Relaxed surfaces of ScWSi (Pnma)

Miller indices refer to the conventional cell with roughly a = 7.0 Å, b = 3.5 Å, c = 8.2 Å. A slab's termination, or an adsorbate's site, needn't be the most stable one. Unless it was free, the lattice is the bulk crystal's, which may come from another functional.

A (101) slab (8 Sc, 8 Si and 8 W atoms), relaxed in RPBE:
24
Lattice="3.5719 0 0 0 10.8482 0 0 0 24.3755" pbc="T T F"
Si 0.893 8.313 7.46
Sc 2.679 10.374 7.562
Sc 0.893 5.443 7.953
W 2.679 2.908 8.62
Si 0.893 1.081 8.94
W 2.679 7.609 9.149
W 0.893 9.494 9.925
Si 2.679 5.154 10.03
W 0.893 3.356 10.441
Sc 2.679 0.822 11.076
Sc 0.893 6.605 11.514
Si 2.679 8.754 11.593
Si 0.893 2.095 12.782
Sc 2.679 4.243 12.862
Sc 0.893 10.026 13.299
W 2.679 7.492 13.935
Si 0.893 5.695 14.346
W 2.679 1.354 14.451
W 0.893 3.239 15.227
Si 2.679 9.768 15.435
W 0.893 7.94 15.756
Sc 2.679 5.405 16.423
Sc 0.893 0.475 16.813
Si 2.679 2.536 16.915

A (101) slab with C added as an adsorbate (1 C, 16 Sc, 16 Si and 16 W atoms), relaxed in RPBE with the first 24 atoms held:
49
Lattice="7.1437 0 0 0 10.8482 0 0 0 24.3755" pbc="T T F"
Si 0.893 8.313 6.21
Si 4.465 8.313 6.21
Sc 2.679 10.374 6.312
Sc 6.251 10.374 6.312
Sc 0.893 5.443 6.703
Sc 4.465 5.443 6.703
W 2.679 2.908 7.37
W 6.251 2.908 7.37
Si 0.893 1.081 7.69
Si 4.465 1.081 7.69
W 2.679 7.609 7.899
W 6.251 7.609 7.899
W 0.893 9.494 8.675
W 4.465 9.494 8.675
Si 2.679 5.154 8.78
Si 6.251 5.154 8.78
W 0.893 3.356 9.191
W 4.465 3.356 9.191
Sc 2.679 0.822 9.826
Sc 6.251 0.822 9.826
Sc 0.893 6.605 10.264
Sc 4.465 6.605 10.264
Si 2.679 8.754 10.343
Si 6.251 8.754 10.343
Si 0.893 2.107 11.519
Si 4.465 2.092 11.521
Sc 2.687 4.246 11.615
Sc 6.242 4.246 11.615
Sc 0.893 10.013 12.04
Sc 4.465 10.017 12.025
W 2.713 7.486 12.682
W 6.216 7.486 12.682
Si 0.893 5.724 13.074
W 2.672 1.361 13.185
W 6.258 1.361 13.185
Si 4.465 5.675 13.19
W 0.893 3.221 13.974
W 4.465 3.2 13.971
Si 2.681 9.774 14.152
Si 6.248 9.774 14.152
W 4.465 7.971 14.501
W 0.893 7.948 14.621
Sc 2.598 5.42 15.291
Sc 6.332 5.42 15.291
Sc 4.465 0.444 15.544
Sc 0.893 0.451 15.563
Si 2.68 2.505 15.657
Si 6.25 2.504 15.657
C 0.893 6.594 15.97

A (101) slab with C added as an adsorbate (1 C, 16 Sc, 16 Si and 16 W atoms), relaxed in RPBE with the first 24 atoms held:
49
Lattice="7.1437 0 0 0 10.8482 0 0 0 24.3755" pbc="T T F"
Si 0.893 8.313 6.21
Si 4.465 8.313 6.21
Sc 2.679 10.374 6.312
Sc 6.251 10.374 6.312
Sc 0.893 5.443 6.703
Sc 4.465 5.443 6.703
W 2.679 2.908 7.37
W 6.251 2.908 7.37
Si 0.893 1.081 7.69
Si 4.465 1.081 7.69
W 2.679 7.609 7.899
W 6.251 7.609 7.899
W 0.893 9.494 8.675
W 4.465 9.494 8.675
Si 2.679 5.154 8.78
Si 6.251 5.154 8.78
W 0.893 3.356 9.191
W 4.465 3.356 9.191
Sc 2.679 0.822 9.826
Sc 6.251 0.822 9.826
Sc 0.893 6.605 10.264
Sc 4.465 6.605 10.264
Si 2.679 8.754 10.343
Si 6.251 8.754 10.343
Si 0.871 2.108 11.525
Si 4.486 2.108 11.526
Sc 2.679 4.247 11.646
Sc 6.251 4.248 11.647
Sc 0.81 10.001 11.999
Sc 4.548 10.001 11.999
W 2.679 7.477 12.641
W 6.251 7.503 12.721
W 6.251 1.331 13.2
W 2.679 1.406 13.157
Si 0.874 5.745 13.152
Si 4.484 5.746 13.152
Si 2.679 9.885 13.805
W 0.867 3.234 13.998
W 4.491 3.234 13.998
Si 6.251 9.633 14.239
W 1.16 8.051 14.658
W 4.198 8.051 14.659
Sc 2.679 5.342 15.198
Sc 6.251 5.352 15.202
Sc 1.037 0.261 15.586
Sc 4.321 0.262 15.586
Si 2.678 2.491 15.646
C 2.679 9.282 15.637
Si 6.251 2.384 15.678

A (101) slab with O added as an adsorbate (1 O, 16 Sc, 16 Si and 16 W atoms), relaxed in RPBE with the first 24 atoms held:
49
Lattice="7.1437 0 0 0 10.8482 0 0 0 24.3755" pbc="T T F"
Si 0.893 8.313 6.21
Si 4.465 8.313 6.21
Sc 2.679 10.374 6.312
Sc 6.251 10.374 6.312
Sc 0.893 5.443 6.703
Sc 4.465 5.443 6.703
W 2.679 2.908 7.37
W 6.251 2.908 7.37
Si 0.893 1.081 7.69
Si 4.465 1.081 7.69
W 2.679 7.609 7.899
W 6.251 7.609 7.899
W 0.893 9.494 8.675
W 4.465 9.494 8.675
Si 2.679 5.154 8.78
Si 6.251 5.154 8.78
W 0.893 3.356 9.191
W 4.465 3.356 9.191
Sc 2.679 0.822 9.826
Sc 6.251 0.822 9.826
Sc 0.893 6.605 10.264
Sc 4.465 6.605 10.264
Si 2.679 8.754 10.343
Si 6.251 8.754 10.343
Si 0.893 2.1 11.526
Si 4.465 2.089 11.524
Sc 2.701 4.237 11.595
Sc 6.229 4.237 11.595
Sc 0.893 10.035 12.031
Sc 4.465 10.021 12.031
W 2.685 7.5 12.707
W 6.245 7.5 12.707
Si 0.893 5.688 12.982
W 2.68 1.364 13.193
W 6.249 1.364 13.193
Si 4.465 5.698 13.158
W 4.465 3.231 13.969
W 0.893 3.257 13.961
Si 2.671 9.773 14.16
Si 6.259 9.773 14.16
W 4.465 7.964 14.516
W 0.893 7.95 14.585
Sc 2.554 5.44 15.242
Sc 6.376 5.44 15.242
Sc 0.893 0.496 15.538
Sc 4.465 0.474 15.537
Si 2.684 2.552 15.657
Si 6.246 2.552 15.657
O 0.893 6.501 15.95
